Relaxed structures from a DFT study of these cases, among others:
- an antiparallel bilayer of GaSe-type AlTe on InSe in AbbA BaaB stacking; sites lettered from the bottom, anions in capitals, strained to a common lattice
- an antiparallel bilayer of GaSe-type AlTe on InSe in AbbA CbbC stacking; sites lettered from the bottom, anions in capitals, strained to a common lattice
- an antiparallel bilayer of GaSe-type AlTe on InSe midway between AbbA BaaB and AbbA CbbC stacking; sites lettered from the bottom, anions in capitals, strained to a common lattice
- an antiparallel bilayer of GaSe-type AlTe on InSe in AbbA AccA stacking; sites lettered from the bottom, anions in capitals, strained to a common lattice
- an antiparallel bilayer of GaSe-type AlTe on InSe sliding from AbbA BaaB to AbbA CbbC stacking; sites lettered from the bottom, anions in capitals, strained to a common lattice
- an antiparallel bilayer of GaSe-type AlTe on InSe with its upper layer shifted 1/6 of the cell's long diagonal from AbbA AccA stacking; sites lettered from the bottom, anions in capitals, strained to a common lattice
- an antiparallel bilayer of GaSe-type AlTe on InSe with its upper layer shifted 5/12 of the cell's long diagonal from AbbA AccA stacking; sites lettered from the bottom, anions in capitals, strained to a common lattice
- an antiparallel bilayer of GaSe-type AlTe on InSe with its upper layer shifted 7/12 of the cell's long diagonal from AbbA AccA stacking; sites lettered from the bottom, anions in capitals, strained to a common lattice

They can include metastable forms, forms that only their symmetry keeps from distorting, and reference structures, such as a clean host or a free molecule. Many lattices were held, and may come from another functional.

A free-standing sheet (2 Al, 2 In, 2 Se and 2 Te atoms), relaxed in r2SCAN+rVV10:
8
Lattice="3.5008 -2.0212 0 3.5008 2.0212 0 0 0 28" pbc="T T F"
Se 0 0 6.729
In 2.334 0 7.988
In 2.334 0 10.778
Se 0 0 12.04
Te 0 0 16.136
Al 4.668 0 17.423
Al 4.668 0 19.985
Te 0 0 21.271

A free-standing sheet (2 Al, 2 In, 2 Se and 2 Te atoms), relaxed in r2SCAN+rVV10 with the layers' lateral shift held:
8
Lattice="3.5008 -2.0212 0 3.5008 2.0212 0 0 0 28" pbc="T T F"
Se 0.021 0 6.888
In 2.355 0 8.148
In 2.315 0 10.938
Se 6.978 0 12.199
Te 1.186 0 15.977
Al 5.849 0 17.264
Al 5.818 0 19.825
Te 1.15 0 21.111

A free-standing sheet (2 Al, 2 In, 2 Se and 2 Te atoms), relaxed in r2SCAN+rVV10:
8
Lattice="3.5008 -2.0212 0 3.5008 2.0212 0 0 0 28" pbc="T T F"
Se 0 0 7.082
In 2.334 0 8.341
In 2.334 0 11.132
Se 0 0 12.393
Te 2.334 0 15.784
Al 0 0 17.07
Al 0 0 19.632
Te 2.334 0 20.918

A free-standing sheet (2 Al, 2 In, 2 Se and 2 Te atoms), relaxed in r2SCAN+rVV10 with the layers' lateral shift held:
8
Lattice="3.5008 -2.0212 0 3.5008 2.0212 0 0 0 28" pbc="T T F"
Se 6.991 0 7.055
In 2.322 0 8.314
In 2.345 0 11.105
Se 0.011 0 12.366
Te 2.909 0 15.811
Al 0.576 0 17.097
Al 0.591 0 19.659
Te 2.925 0 20.945

A free-standing sheet (2 Al, 2 In, 2 Se and 2 Te atoms), relaxed in r2SCAN+rVV10 with the layers' lateral shift held:
8
Lattice="3.5008 -2.0212 0 3.5008 2.0212 0 0 0 28" pbc="T T F"
Se 6.998 0 7.031
In 2.33 0 8.29
In 2.339 0 11.08
Se 0.003 0 12.342
Te 3.5 0 15.835
Al 1.165 0 17.121
Al 1.168 0 19.683
Te 3.502 0 20.969

A free-standing sheet (2 Al, 2 In, 2 Se and 2 Te atoms), relaxed in r2SCAN+rVV10 with the layers' lateral shift held:
8
Lattice="3.5008 -2.0212 0 3.5008 2.0212 0 0 0 28" pbc="T T F"
Se 0.006 0 7.068
In 2.34 0 8.328
In 2.33 0 11.118
Se 6.993 0 12.379
Te 4.092 0 15.797
Al 1.755 0 17.083
Al 1.744 0 19.645
Te 4.078 0 20.931

A free-standing sheet (2 Al, 2 In, 2 Se and 2 Te atoms), relaxed in r2SCAN+rVV10:
8
Lattice="3.5008 -2.0212 0 3.5008 2.0212 0 0 0 28" pbc="T T F"
Se 0 0 7.114
In 2.334 0 8.373
In 2.334 0 11.164
Se 0 0 12.425
Te 4.668 0 15.752
Al 2.334 0 17.037
Al 2.334 0 19.599
Te 4.668 0 20.885

A free-standing sheet (2 Al, 2 In, 2 Se and 2 Te atoms), relaxed in r2SCAN+rVV10 with the layers' lateral shift held:
8
Lattice="3.5008 -2.0212 0 3.5008 2.0212 0 0 0 28" pbc="T T F"
Se 6.984 0 6.886
In 2.316 0 8.145
In 2.349 0 10.935
Se 0.021 0 12.197
Te 5.817 0 15.979
Al 3.488 0 17.266
Al 3.516 0 19.828
Te 5.85 0 21.114

A free-standing sheet (2 Al, 2 In, 2 Se and 2 Te atoms), relaxed in rev-vdW-DF2:
8
Lattice="3.518 -2.0311 0 3.518 2.0311 0 0 0 28" pbc="T T F"
Se 0 0 6.738
In 2.345 0 8.022
In 2.345 0 10.827
Se 0 0 12.117
Te 0 0 16.087
Al 4.691 0 17.392
Al 4.691 0 19.958
Te 0 0 21.261

A free-standing sheet (2 Al, 2 In, 2 Se and 2 Te atoms), relaxed in rev-vdW-DF2 with the layers' lateral shift held:
8
Lattice="3.518 -2.0311 0 3.518 2.0311 0 0 0 28" pbc="T T F"
Se 0.024 0 6.892
In 2.369 0 8.176
In 2.324 0 10.982
Se 7.01 0 12.271
Te 1.195 0 15.933
Al 5.88 0 17.237
Al 5.844 0 19.803
Te 1.153 0 21.107

A free-standing sheet (2 Al, 2 In, 2 Se and 2 Te atoms), relaxed in rev-vdW-DF2:
8
Lattice="3.518 -2.0311 0 3.518 2.0311 0 0 0 28" pbc="T T F"
Se 0 0 7.082
In 2.345 0 8.366
In 2.345 0 11.172
Se 0 0 12.462
Te 2.345 0 15.743
Al 0 0 17.047
Al 0 0 19.613
Te 2.345 0 20.916

A free-standing sheet (2 Al, 2 In, 2 Se and 2 Te atoms), relaxed in rev-vdW-DF2 with the layers' lateral shift held:
8
Lattice="3.518 -2.0311 0 3.518 2.0311 0 0 0 28" pbc="T T F"
Se 7.024 0 7.056
In 2.333 0 8.34
In 2.357 0 11.146
Se 0.012 0 12.436
Te 2.923 0 15.769
Al 0.578 0 17.073
Al 0.595 0 19.639
Te 2.94 0 20.943

A free-standing sheet (2 Al, 2 In, 2 Se and 2 Te atoms), relaxed in rev-vdW-DF2 with the layers' lateral shift held:
8
Lattice="3.518 -2.0311 0 3.518 2.0311 0 0 0 28" pbc="T T F"
Se 7.033 0 7.04
In 2.342 0 8.323
In 2.351 0 11.13
Se 0.001 0 12.42
Te 3.518 0 15.785
Al 1.171 0 17.089
Al 1.173 0 19.656
Te 3.518 0 20.959

A free-standing sheet (2 Al, 2 In, 2 Se and 2 Te atoms), relaxed in rev-vdW-DF2 with the layers' lateral shift held:
8
Lattice="3.518 -2.0311 0 3.518 2.0311 0 0 0 28" pbc="T T F"
Se 0.009 0 7.086
In 2.354 0 8.369
In 2.34 0 11.176
Se 7.024 0 12.466
Te 4.116 0 15.74
Al 1.766 0 17.043
Al 1.75 0 19.609
Te 4.095 0 20.913

A free-standing sheet (2 Al, 2 In, 2 Se and 2 Te atoms), relaxed in rev-vdW-DF2:
8
Lattice="3.518 -2.0311 0 3.518 2.0311 0 0 0 28" pbc="T T F"
Se 0 0 7.136
In 2.345 0 8.419
In 2.345 0 11.226
Se 0 0 12.515
Te 4.691 0 15.69
Al 2.345 0 16.993
Al 2.345 0 19.56
Te 4.691 0 20.863

A free-standing sheet (2 Al, 2 In, 2 Se and 2 Te atoms), relaxed in rev-vdW-DF2 with the layers' lateral shift held:
8
Lattice="3.518 -2.0311 0 3.518 2.0311 0 0 0 28" pbc="T T F"
Se 7.015 0 6.895
In 2.325 0 8.179
In 2.362 0 10.985
Se 0.024 0 12.274
Te 5.841 0 15.93
Al 3.502 0 17.235
Al 3.536 0 19.801
Te 5.882 0 21.104

A free-standing sheet (2 Al, 2 In, 2 Se and 2 Te atoms), relaxed in optB86b-vdW:
8
Lattice="3.5097 -2.0263 0 3.5097 2.0263 0 0 0 28" pbc="T T F"
Se 0 0 6.738
In 2.34 0 8.025
In 2.34 0 10.825
Se 0 0 12.118
Te 0 0 16.079
Al 4.68 0 17.388
Al 4.68 0 19.954
Te 0 0 21.261

A free-standing sheet (2 Al, 2 In, 2 Se and 2 Te atoms), relaxed in optB86b-vdW with the layers' lateral shift held:
8
Lattice="3.5097 -2.0263 0 3.5097 2.0263 0 0 0 28" pbc="T T F"
Se 0.025 0 6.891
In 2.365 0 8.179
In 2.317 0 10.978
Se 6.991 0 12.271
Te 1.193 0 15.926
Al 5.868 0 17.235
Al 5.829 0 19.8
Te 1.149 0 21.108

A free-standing sheet (2 Al, 2 In, 2 Se and 2 Te atoms), relaxed in optB86b-vdW:
8
Lattice="3.5097 -2.0263 0 3.5097 2.0263 0 0 0 28" pbc="T T F"
Se 0 0 7.079
In 2.34 0 8.366
In 2.34 0 11.167
Se 0 0 12.461
Te 2.34 0 15.738
Al 0 0 17.046
Al 0 0 19.612
Te 2.34 0 20.92

A free-standing sheet (2 Al, 2 In, 2 Se and 2 Te atoms), relaxed in optB86b-vdW with the layers' lateral shift held:
8
Lattice="3.5097 -2.0263 0 3.5097 2.0263 0 0 0 28" pbc="T T F"
Se 7.007 0 7.053
In 2.327 0 8.34
In 2.352 0 11.141
Se 0.013 0 12.434
Te 2.916 0 15.764
Al 0.577 0 17.073
Al 0.594 0 19.638
Te 2.933 0 20.946

A free-standing sheet (2 Al, 2 In, 2 Se and 2 Te atoms), relaxed in optB86b-vdW with the layers' lateral shift held:
8
Lattice="3.5097 -2.0263 0 3.5097 2.0263 0 0 0 28" pbc="T T F"
Se 7.016 0 7.034
In 2.336 0 8.322
In 2.345 0 11.122
Se 0.002 0 12.415
Te 3.51 0 15.783
Al 1.168 0 17.091
Al 1.171 0 19.657
Te 3.51 0 20.964

A free-standing sheet (2 Al, 2 In, 2 Se and 2 Te atoms), relaxed in optB86b-vdW with the layers' lateral shift held:
8
Lattice="3.5097 -2.0263 0 3.5097 2.0263 0 0 0 28" pbc="T T F"
Se 0.009 0 7.079
In 2.348 0 8.367
In 2.334 0 11.167
Se 7.008 0 12.46
Te 4.106 0 15.739
Al 1.762 0 17.046
Al 1.746 0 19.612
Te 4.085 0 20.919

A free-standing sheet (2 Al, 2 In, 2 Se and 2 Te atoms), relaxed in optB86b-vdW:
8
Lattice="3.5097 -2.0263 0 3.5097 2.0263 0 0 0 28" pbc="T T F"
Se 0 0 7.128
In 2.34 0 8.416
In 2.34 0 11.217
Se 0 0 12.508
Te 4.68 0 15.69
Al 2.34 0 16.997
Al 2.34 0 19.563
Te 4.68 0 20.87

A free-standing sheet (2 Al, 2 In, 2 Se and 2 Te atoms), relaxed in optB86b-vdW with the layers' lateral shift held:
8
Lattice="3.5097 -2.0263 0 3.5097 2.0263 0 0 0 28" pbc="T T F"
Se 6.997 0 6.893
In 2.318 0 8.181
In 2.358 0 10.981
Se 0.026 0 12.274
Te 5.827 0 15.924
Al 3.493 0 17.233
Al 3.529 0 19.798
Te 5.87 0 21.105

A free-standing sheet (2 Al, 2 In, 2 Se and 2 Te atoms), relaxed in LDA:
8
Lattice="3.4544 -1.9944 0 3.4544 1.9944 0 0 0 28" pbc="T T F"
Se 0 0 6.838
In 2.303 0 8.098
In 2.303 0 10.842
Se 0 0 12.108
Te 0 0 16.013
Al 4.606 0 17.316
Al 4.606 0 19.861
Te 0 0 21.161

A free-standing sheet (2 Al, 2 In, 2 Se and 2 Te atoms), relaxed in LDA with the layers' lateral shift held:
8
Lattice="3.4544 -1.9944 0 3.4544 1.9944 0 0 0 28" pbc="T T F"
Se 0.018 0 6.995
In 2.321 0 8.255
In 2.287 0 11
Se 6.89 0 12.267
Te 1.168 0 15.856
Al 5.771 0 17.158
Al 5.742 0 19.704
Te 1.136 0 21.004

A free-standing sheet (2 Al, 2 In, 2 Se and 2 Te atoms), relaxed in LDA:
8
Lattice="3.4544 -1.9944 0 3.4544 1.9944 0 0 0 28" pbc="T T F"
Se 0 0 7.21
In 2.303 0 8.47
In 2.303 0 11.216
Se 0 0 12.484
Te 2.303 0 15.639
Al 0 0 16.942
Al 0 0 19.488
Te 2.303 0 20.788

A free-standing sheet (2 Al, 2 In, 2 Se and 2 Te atoms), relaxed in LDA with the layers' lateral shift held:
8
Lattice="3.4544 -1.9944 0 3.4544 1.9944 0 0 0 28" pbc="T T F"
Se 6.896 0 7.179
In 2.29 0 8.439
In 2.316 0 11.184
Se 0.013 0 12.453
Te 2.869 0 15.67
Al 0.567 0 16.973
Al 0.584 0 19.519
Te 2.887 0 20.82

A free-standing sheet (2 Al, 2 In, 2 Se and 2 Te atoms), relaxed in LDA with the layers' lateral shift held:
8
Lattice="3.4544 -1.9944 0 3.4544 1.9944 0 0 0 28" pbc="T T F"
Se 6.903 0 7.161
In 2.297 0 8.421
In 2.31 0 11.166
Se 0.004 0 12.435
Te 3.454 0 15.688
Al 1.149 0 16.991
Al 1.153 0 19.537
Te 3.456 0 20.837

A free-standing sheet (2 Al, 2 In, 2 Se and 2 Te atoms), relaxed in LDA with the layers' lateral shift held:
8
Lattice="3.4544 -1.9944 0 3.4544 1.9944 0 0 0 28" pbc="T T F"
Se 0.007 0 7.211
In 2.309 0 8.471
In 2.299 0 11.217
Se 6.899 0 12.484
Te 4.041 0 15.639
Al 1.734 0 16.941
Al 1.719 0 19.487
Te 4.021 0 20.787

A free-standing sheet (2 Al, 2 In, 2 Se and 2 Te atoms), relaxed in LDA:
8
Lattice="3.4544 -1.9944 0 3.4544 1.9944 0 0 0 28" pbc="T T F"
Se 0 0 7.269
In 2.303 0 8.529
In 2.303 0 11.275
Se 0 0 12.543
Te 4.606 0 15.581
Al 2.303 0 16.883
Al 2.303 0 19.429
Te 4.606 0 20.729

A free-standing sheet (2 Al, 2 In, 2 Se and 2 Te atoms), relaxed in LDA with the layers' lateral shift held:
8
Lattice="3.4544 -1.9944 0 3.4544 1.9944 0 0 0 28" pbc="T T F"
Se 6.895 0 6.992
In 2.29 0 8.252
In 2.314 0 10.997
Se 0.016 0 12.265
Te 5.741 0 15.858
Al 3.443 0 17.161
Al 3.468 0 19.707
Te 5.772 0 21.007

A free-standing sheet (2 Al, 2 In, 2 Se and 2 Te atoms), relaxed in r2SCAN+rVV10 with the layers' lateral shift held:
8
Lattice="3.5008 -2.0212 0 3.5008 2.0212 0 0 0 28" pbc="T T F"
Se 3.497 1.998 6.975
In 2.33 -0.023 8.234
In 2.338 0.02 11.024
Se 3.503 -1.995 12.286
Te 3.5 0.485 15.891
Al 1.165 0.49 17.178
Al 1.168 0.523 19.74
Te 3.502 0.523 21.025
